Relaxed structures from a DFT study of Fe on Si's site at the perfect screw dislocation in Si (Fd-3m)

They can include metastable forms and reference structures, such as a clean host or a free molecule. Learned potentials proposed many of the starting structures, and made any amorphous part.

The defect in the perfect supercell (FeSi575, charge -1, net moment 1 μB), relaxed in r2SCAN:
576
Lattice="20.0042 -18.8602 0 20.0042 18.8602 0 0 0 15.3993" pbc="T T T"
Si 22.225 -15.719 0
Si 22.227 -13.361 0.002
Si 24.449 -12.577 0.005
Si 17.783 -10.215 -0.001
Si 24.454 -10.218 0.004
Si 20.007 -9.429 0.001
Si 26.678 -9.437 0.005
Si 13.336 -7.073 0
Si 20.013 -7.07 0.001
Si 8.885 -6.289 -0.001
Si 15.561 -6.286 0.001
Si 22.239 -6.287 -0.001
Si 8.889 -3.932 0
Si 15.562 -3.928 0.002
Si 4.442 -3.147 -0.001
Si 11.113 -3.146 0.002
Si 17.786 -3.141 0.002
Si 4.444 -0.79 -0.001
Si 11.114 -0.788 0.004
Si 17.783 -0.782 0.005
Si 6.666 -0.005 0.002
Si 13.337 -0.001 0.007
Si 20.007 0.003 0.001
Si 6.666 2.352 0.004
Si 13.336 2.356 0.011
Si 20.002 2.361 0.004
Si 8.889 3.136 0.009
Si 15.558 3.143 0.012
Si 22.226 3.144 -0.001
Si 8.888 5.491 0.012
Si 15.553 5.499 0.019
Si 22.221 5.503 0.003
Si 11.111 6.276 0.015
Si 17.772 6.296 0.009
Si 11.106 8.633 0.025
Si 24.442 8.643 0.001
Si 17.762 8.656 0.004
Si 19.988 9.434 0.005
Si 19.984 11.792 0.003
Si 26.665 11.785 -0.001
Si 22.212 12.572 0.002
Si 13.34 9.407 0.069
Si 32.237 -3.976 1.842
Si 18.891 -15.718 1.92
Si 18.893 -13.36 1.923
Si 25.561 -13.363 1.93
Si 14.446 -12.576 1.919
Si 21.116 -12.573 1.926
Si 14.447 -10.218 1.922
Si 21.12 -10.215 1.926
Si 27.787 -10.221 1.933
Si 16.671 -9.429 1.924
Si 23.344 -9.43 1.927
Si 9.998 -7.074 1.925
Si 16.674 -7.071 1.925
Si 23.364 -7.072 1.918
Si 30.015 -7.073 1.921
Si 12.223 -6.288 1.926
Si 18.899 -6.284 1.926
Si 25.598 -6.297 1.905
Si 32.245 -6.332 1.856
Si 5.554 -3.933 1.924
Si 12.226 -3.93 1.927
Si 18.899 -3.926 1.926
Si 25.595 -3.939 1.902
Si 27.829 -3.168 1.879
Si 34.449 -3.159 1.893
Si 7.777 -3.147 1.926
Si 14.45 -3.143 1.928
Si 21.124 -3.142 1.922
Si 1.108 -0.79 1.92
Si 7.778 -0.79 1.927
Si 14.449 -0.785 1.932
Si 21.12 -0.784 1.925
Si 27.805 -0.81 1.899
Si 34.451 -0.8 1.903
Si 30.043 -0.069 1.853
Si 3.331 -0.004 1.923
Si 10.002 -0.005 1.93
Si 16.672 0.002 1.933
Si 23.345 -0.002 1.918
Si 36.671 -0.005 1.913
Si 30.022 2.309 1.887
Si 3.333 2.354 1.925
Si 10.001 2.351 1.934
Si 16.668 2.36 1.939
Si 23.338 2.357 1.923
Si 36.673 2.353 1.916
Si 5.555 3.14 1.928
Si 12.223 3.138 1.938
Si 18.89 3.149 1.931
Si 25.563 3.139 1.916
Si 32.23 3.136 1.909
Si 12.221 5.494 1.943
Si 18.883 5.508 1.934
Si 25.557 5.498 1.922
Si 32.227 5.495 1.916
Si 7.779 6.283 1.935
Si 21.108 6.29 1.93
Si 27.781 6.283 1.917
Si 21.102 8.648 1.93
Si 27.779 8.642 1.922
Si 10.002 9.433 1.942
Si 16.656 9.436 1.935
Si 23.327 9.429 1.927
Si 30.002 9.429 1.922
Si 16.617 11.795 1.909
Si 23.325 11.787 1.927
Si 18.854 12.57 1.92
Si 25.551 12.57 1.925
Si 18.881 14.928 1.913
Si 21.106 15.712 1.92
Si 14.449 6.261 1.958
Si 14.452 8.607 1.972
Si 20.004 -16.504 3.846
Si 22.226 -15.718 3.849
Si 15.559 -13.36 3.844
Si 17.782 -12.573 3.847
Si 11.111 -10.218 3.845
Si 17.785 -10.215 3.849
Si 13.335 -9.431 3.847
Si 13.338 -7.073 3.849
Si 20.017 -7.07 3.847
Si 26.685 -7.074 3.848
Si 22.245 -6.287 3.844
Si 28.909 -6.293 3.847
Si 22.244 -3.929 3.842
Si 28.907 -3.937 3.827
Si 35.556 -3.931 3.83
Si 24.472 -3.151 3.829
Si 31.133 -3.167 3.778
Si 4.44 -3.147 3.848
Si 4.444 -0.789 3.849
Si 24.463 -0.792 3.837
Si 31.126 -0.808 3.811
Si 37.783 -0.788 3.839
Si 26.689 -0.013 3.826
Si 33.343 -0.008 3.827
Si 26.679 2.346 3.835
Si 33.341 2.351 3.834
Si 28.906 3.119 3.815
Si 35.562 3.142 3.84
Si 28.898 5.484 3.831
Si 24.444 6.285 3.849
Si 31.116 6.284 3.84
Si 26.664 9.427 3.848
Si 13.321 11.787 3.846
Si 22.219 14.929 3.846
Si 17.775 15.714 3.839
Si 20.001 18.858 3.844
Si 22.228 -13.36 3.851
Si 24.451 -12.574 3.854
Si 24.454 -10.216 3.854
Si 20.008 -9.428 3.85
Si 26.677 -9.432 3.856
Si 8.883 -6.289 3.851
Si 15.562 -6.286 3.851
Si 8.89 -3.932 3.85
Si 15.563 -3.928 3.853
Si 11.114 -3.146 3.852
Si 17.787 -3.14 3.853
Si 11.114 -0.788 3.855
Si 17.783 -0.78 3.859
Si 6.667 -0.003 3.851
Si 13.337 0 3.858
Si 20.007 0.004 3.852
Si 6.668 2.355 3.853
Si 13.335 2.357 3.864
Si 20.001 2.364 3.857
Si 8.89 3.141 3.857
Si 15.559 3.141 3.871
Si 22.226 3.145 3.85
Si 8.89 5.498 3.86
Si 15.555 5.496 3.886
Si 22.219 5.504 3.855
Si 11.111 6.287 3.867
Si 17.773 6.294 3.864
Si 11.11 8.644 3.868
Si 24.439 8.644 3.852
Si 17.766 8.654 3.865
Si 13.332 9.431 3.875
Si 19.99 9.434 3.858
Si 19.975 11.791 3.851
Si 26.661 11.785 3.852
Si 15.542 12.571 3.856
Si 22.204 12.571 3.85
Si 32.23 -3.933 5.723
Si 30.012 -0.001 5.734
Si 30.008 2.354 5.75
Si 18.893 -15.716 5.77
Si 18.895 -13.358 5.772
Si 25.563 -13.359 5.78
Si 14.447 -12.572 5.768
Si 21.117 -12.572 5.775
Si 14.449 -10.215 5.771
Si 21.121 -10.214 5.776
Si 27.788 -10.214 5.784
Si 16.673 -9.428 5.773
Si 23.344 -9.429 5.779
Si 9.999 -7.075 5.773
Si 16.679 -7.071 5.775
Si 23.35 -7.071 5.775
Si 30.012 -7.068 5.782
Si 12.224 -6.288 5.774
Si 18.905 -6.285 5.775
Si 25.573 -6.288 5.774
Si 32.234 -6.288 5.812
Si 5.554 -3.932 5.772
Si 12.227 -3.931 5.777
Si 18.904 -3.927 5.775
Si 25.572 -3.931 5.763
Si 7.778 -3.146 5.774
Si 14.45 -3.142 5.778
Si 21.13 -3.144 5.77
Si 27.795 -3.147 5.753
Si 34.452 -3.143 5.755
Si 1.11 -0.786 5.77
Si 7.779 -0.788 5.776
Si 14.45 -0.784 5.783
Si 21.123 -0.785 5.774
Si 27.791 -0.79 5.758
Si 34.451 -0.786 5.757
Si 3.333 -0.001 5.773
Si 10.002 0 5.779
Si 16.671 0.006 5.787
Si 23.349 -0.005 5.766
Si 36.674 0.001 5.764
Si 3.335 2.357 5.774
Si 10.002 2.358 5.783
Si 16.666 2.367 5.799
Si 23.341 2.354 5.771
Si 36.675 2.358 5.766
Si 5.557 3.143 5.778
Si 12.224 3.148 5.788
Si 25.566 3.136 5.764
Si 32.23 3.143 5.758
Si 18.889 3.153 5.785
Si 12.22 5.507 5.796
Si 18.88 5.514 5.793
Si 25.559 5.495 5.77
Si 32.229 5.5 5.765
Si 7.781 6.288 5.784
Si 14.439 6.304 5.806
Si 21.106 6.292 5.783
Si 27.784 6.276 5.76
Si 27.78 8.636 5.768
Si 14.432 8.665 5.815
Si 21.098 8.651 5.787
Si 10.005 9.434 5.795
Si 16.657 9.441 5.794
Si 23.325 9.43 5.779
Si 30.003 9.428 5.77
Si 16.644 11.797 5.795
Si 23.312 11.788 5.782
Si 18.87 12.576 5.785
Si 25.543 12.57 5.777
Si 18.885 14.933 5.768
Si 21.11 15.716 5.771
Si 31.118 -3.124 7.633
Si 20.006 -16.5 7.696
Si 22.229 -15.715 7.699
Si 15.56 -13.356 7.693
Si 22.23 -13.357 7.7
Si 17.783 -12.57 7.697
Si 24.453 -12.571 7.704
Si 11.112 -10.216 7.695
Si 17.785 -10.213 7.699
Si 24.458 -10.212 7.705
Si 13.336 -9.43 7.697
Si 20.009 -9.427 7.701
Si 26.681 -9.427 7.71
Si 13.338 -7.072 7.699
Si 20.017 -7.07 7.702
Si 26.687 -7.069 7.704
Si 8.885 -6.289 7.698
Si 15.563 -6.286 7.7
Si 22.244 -6.286 7.704
Si 28.909 -6.284 7.709
Si 8.89 -3.931 7.699
Si 15.565 -3.929 7.701
Si 22.239 -3.928 7.698
Si 28.903 -3.926 7.681
Si 35.557 -3.917 7.691
Si 4.445 -3.146 7.696
Si 11.114 -3.144 7.701
Si 17.789 -3.142 7.701
Si 24.464 -3.148 7.694
Si 4.446 -0.787 7.698
Si 11.115 -0.786 7.704
Si 17.786 -0.784 7.707
Si 24.458 -0.789 7.693
Si 31.118 -0.773 7.662
Si 37.786 -0.781 7.69
Si 0.001 0.003 7.694
Si 6.668 0 7.701
Si 13.337 0.005 7.707
Si 20.01 0.002 7.7
Si 26.682 -0.006 7.688
Si 33.343 0.007 7.68
Si 6.67 2.358 7.703
Si 13.334 2.365 7.714
Si 20.004 2.362 7.705
Si 26.676 2.353 7.69
Si 33.342 2.362 7.685
Si 8.892 3.146 7.707
Si 22.229 3.143 7.699
Si 28.897 3.141 7.679
Si 35.565 3.148 7.69
Si 15.55 3.169 7.723
Si 8.892 5.505 7.711
Si 15.537 5.537 7.744
Si 22.222 5.502 7.704
Si 28.894 5.498 7.688
Si 11.112 6.299 7.721
Si 17.765 6.307 7.721
Si 24.447 6.284 7.697
Si 31.117 6.286 7.69
Si 24.441 8.642 7.701
Si 11.108 8.659 7.731
Si 17.754 8.668 7.731
Si 19.982 9.439 7.715
Si 26.667 9.423 7.696
Si 13.321 9.471 7.743
Si 19.957 11.797 7.729
Si 26.665 11.783 7.697
Si 15.535 12.586 7.729
Si 22.194 12.573 7.712
Si 22.226 14.93 7.694
Si 17.778 15.722 7.692
Si 13.309 11.829 7.811
Si 18.896 -15.711 9.62
Si 18.896 -13.354 9.622
Si 25.566 -13.355 9.629
Si 14.448 -12.571 9.619
Si 21.119 -12.569 9.625
Si 14.449 -10.214 9.622
Si 21.122 -10.212 9.626
Si 27.798 -10.206 9.636
Si 16.672 -9.428 9.624
Si 23.346 -9.427 9.629
Si 9.999 -7.074 9.623
Si 16.676 -7.071 9.625
Si 23.363 -7.07 9.632
Si 30.025 -7.042 9.642
Si 12.224 -6.288 9.624
Si 18.9 -6.286 9.626
Si 25.594 -6.29 9.641
Si 5.555 -3.933 9.622
Si 12.227 -3.93 9.626
Si 18.901 -3.928 9.626
Si 25.58 -3.932 9.619
Si 32.215 -3.883 9.557
Si 27.805 -3.152 9.619
Si 7.778 -3.145 9.624
Si 14.451 -3.143 9.626
Si 21.125 -3.143 9.623
Si 34.452 -3.126 9.612
Si 1.113 -0.784 9.619
Si 7.78 -0.787 9.625
Si 14.45 -0.785 9.63
Si 21.121 -0.785 9.625
Si 27.794 -0.792 9.613
Si 34.456 -0.773 9.606
Si 3.335 0.001 9.622
Si 10.003 0 9.628
Si 16.672 0.006 9.63
Si 23.346 -0.002 9.62
Si 30.012 0.005 9.595
Si 36.678 0.01 9.614
Si 3.337 2.359 9.624
Si 10.004 2.358 9.631
Si 16.666 2.366 9.637
Si 23.34 2.356 9.623
Si 30.008 2.359 9.605
Si 36.678 2.366 9.615
Si 5.559 3.146 9.627
Si 25.564 3.139 9.618
Si 32.23 3.147 9.611
Si 12.224 3.155 9.638
Si 18.89 3.151 9.631
Si 18.882 5.51 9.639
Si 25.559 5.498 9.622
Si 32.229 5.503 9.616
Si 7.784 6.294 9.635
Si 21.108 6.29 9.63
Si 27.783 6.281 9.618
Si 21.101 8.649 9.635
Si 27.78 8.64 9.621
Si 23.327 9.429 9.627
Si 30.004 9.428 9.621
Si 23.326 11.787 9.626
Si 25.552 12.569 9.623
Si 18.898 14.938 9.614
Si 21.119 15.717 9.617
Si 30.017 -9.402 9.66
Si 12.216 5.516 9.651
Si 14.421 6.348 9.677
Si 14.406 8.731 9.698
Si 16.64 9.472 9.662
Si 16.562 11.83 9.709
Si 18.823 12.582 9.661
Si 32.227 -6.216 9.798
Si 20.013 -18.848 11.543
Si 20.011 -16.493 11.545
Si 22.232 -15.711 11.549
Si 15.561 -13.355 11.544
Si 22.232 -13.354 11.55
Si 17.784 -12.569 11.547
Si 11.112 -10.217 11.546
Si 17.785 -10.212 11.549
Si 13.335 -9.43 11.547
Si 13.337 -7.073 11.549
Si 8.886 -6.289 11.548
Si 15.561 -6.286 11.55
Si 8.89 -3.931 11.549
Si 22.239 -3.928 11.548
Si 28.936 -3.939 11.535
Si 35.609 -3.881 11.531
Si 4.443 -3.147 11.547
Si 24.465 -3.148 11.544
Si 31.148 -3.114 11.496
Si 4.444 -0.789 11.548
Si 24.459 -0.789 11.544
Si 31.124 -0.769 11.52
Si 37.799 -0.765 11.538
Si 26.683 -0.007 11.54
Si 33.346 0.013 11.531
Si 26.676 2.351 11.542
Si 33.344 2.366 11.535
Si 22.227 3.144 11.549
Si 28.9 3.134 11.538
Si 35.567 3.15 11.541
Si 28.895 5.494 11.543
Si 24.446 6.285 11.548
Si 31.117 6.285 11.543
Si 26.667 9.427 11.547
Si 26.666 11.785 11.548
Si 22.223 14.93 11.546
Si 17.813 15.745 11.532
Si 24.454 -12.57 11.554
Si 24.459 -10.211 11.554
Si 20.009 -9.427 11.551
Si 26.683 -9.426 11.559
Si 20.014 -7.07 11.551
Si 26.727 -7.067 11.572
Si 22.24 -6.286 11.552
Si 28.972 -6.301 11.601
Si 15.563 -3.928 11.551
Si 11.114 -3.145 11.55
Si 17.786 -3.141 11.551
Si 11.114 -0.787 11.553
Si 17.784 -0.783 11.553
Si 6.667 -0.004 11.55
Si 13.337 0.002 11.555
Si 20.008 0.003 11.55
Si 6.667 2.353 11.552
Si 13.335 2.36 11.559
Si 20.003 2.361 11.554
Si 8.889 3.139 11.555
Si 15.554 3.157 11.561
Si 8.888 5.494 11.559
Si 15.544 5.519 11.576
Si 22.222 5.502 11.553
Si 11.104 6.293 11.578
Si 17.769 6.301 11.563
Si 24.442 8.643 11.55
Si 11.118 8.653 11.584
Si 17.756 8.661 11.573
Si 19.985 9.436 11.56
Si 13.293 9.547 11.63
Si 19.983 11.794 11.557
Si 15.398 12.645 11.647
Si 22.211 12.573 11.55
Si 33.017 -6.505 12.1
Si 32.381 -4.176 13.193
Si 34.467 -3.116 13.425
Fe 12.278 10.641 13.394
Si 18.897 -15.711 13.47
Si 18.897 -13.355 13.472
Si 25.55 -13.376 13.48
Si 14.447 -12.573 13.47
Si 21.119 -12.57 13.475
Si 27.761 -10.258 13.483
Si 14.448 -10.215 13.472
Si 21.121 -10.213 13.476
Si 29.963 -9.453 13.505
Si 16.672 -9.429 13.474
Si 23.345 -9.428 13.478
Si 9.999 -7.074 13.473
Si 16.674 -7.071 13.475
Si 23.355 -7.071 13.476
Si 30.195 -7.136 13.465
Si 12.223 -6.288 13.474
Si 18.899 -6.285 13.475
Si 25.583 -6.292 13.476
Si 5.554 -3.932 13.473
Si 12.226 -3.93 13.476
Si 18.9 -3.927 13.476
Si 25.584 -3.934 13.465
Si 27.813 -3.16 13.455
Si 7.777 -3.147 13.474
Si 14.449 -3.143 13.477
Si 21.124 -3.143 13.473
Si 1.109 -0.788 13.47
Si 7.778 -0.789 13.476
Si 14.449 -0.785 13.479
Si 21.12 -0.784 13.475
Si 27.798 -0.801 13.46
Si 34.461 -0.77 13.454
Si 3.331 -0.006 13.473
Si 10.001 -0.003 13.478
Si 16.671 0.004 13.478
Si 23.345 -0.002 13.47
Si 30.021 -0.015 13.454
Si 36.682 0.009 13.462
Si 30.012 2.345 13.464
Si 3.33 2.35 13.474
Si 10 2.354 13.481
Si 16.668 2.362 13.483
Si 23.34 2.356 13.473
Si 36.68 2.363 13.466
Si 5.55 3.131 13.478
Si 12.223 3.139 13.486
Si 18.89 3.149 13.479
Si 25.564 3.139 13.468
Si 32.231 3.142 13.463
Si 12.219 5.494 13.492
Si 18.884 5.508 13.483
Si 25.559 5.498 13.472
Si 32.229 5.5 13.468
Si 7.767 6.256 13.484
Si 14.432 6.296 13.505
Si 21.108 6.29 13.478
Si 27.783 6.281 13.469
Si 21.103 8.648 13.48
Si 27.78 8.64 13.472
Si 14.417 8.656 13.497
Si 23.328 9.429 13.476
Si 30.003 9.428 13.471
Si 16.635 9.459 13.49
Si 16.636 11.819 13.476
Si 23.325 11.787 13.475
Si 18.868 12.577 13.478
Si 25.551 12.57 13.474
Si 18.891 14.935 13.467
Si 21.113 15.715 13.472
Si 31.226 -3.324 15.204
Si 28.98 -6.33 15.341
Si 31.162 -0.912 15.315
Si 13.249 11.723 15.255
Si 20.003 -16.505 15.396
Si 15.558 -13.363 15.394
Si 17.781 -12.574 15.397
Si 11.111 -10.217 15.396
Si 13.335 -9.43 15.397
Si 26.73 -7.082 15.378
Si 28.957 -3.975 15.351
Si 22.239 -3.929 15.396
Si 35.546 -3.94 15.36
Si 24.466 -3.148 15.388
Si 24.459 -0.79 15.393
Si 37.782 -0.791 15.388
Si 26.685 -0.01 15.384
Si 33.342 -0.014 15.375
Si 26.677 2.349 15.391
Si 33.338 2.346 15.386
Si 28.9 3.134 15.386
Si 35.561 3.138 15.39
Si 28.895 5.494 15.393
Si 24.445 6.285 15.397
Si 31.116 6.285 15.393
Si 26.666 9.427 15.397
Si 15.472 12.558 15.373
Si 22.223 14.929 15.397
Si 17.765 15.71 15.386
Si 20 18.857 15.394
